Relaxed crystal structures

NiCo3Sb3S5 (R3), relaxed in r2SCAN:
{"group": "R3", "cell": {"a": 8.256, "c": 9.994}, "sites": [["Ni", "3a", 0, 0, 0], ["Co", "9b", 0.0048, 0.52, 0.9792], ["Sb", "9b", 0.0006, 0.2526, 0.8568], ["S", "3a", 0, 0, 0.369], ["S", "3a", 0, 0, 0.5868], ["S", "9b", 0.0862, 0.6707, 0.7768]]}

NiCo3As3S5 (R3), relaxed in r2SCAN:
{"group": "R3", "cell": {"a": 7.913, "c": 9.656}, "sites": [["Ni", "3a", 0, 0, 0], ["Co", "9b", 0.0002, 0.5059, 0.9922], ["As", "9b", 0.0077, 0.2554, 0.8657], ["S", "3a", 0, 0, 0.3794], ["S", "3a", 0, 0, 0.6049], ["S", "9b", 0.0875, 0.6779, 0.7895]]}
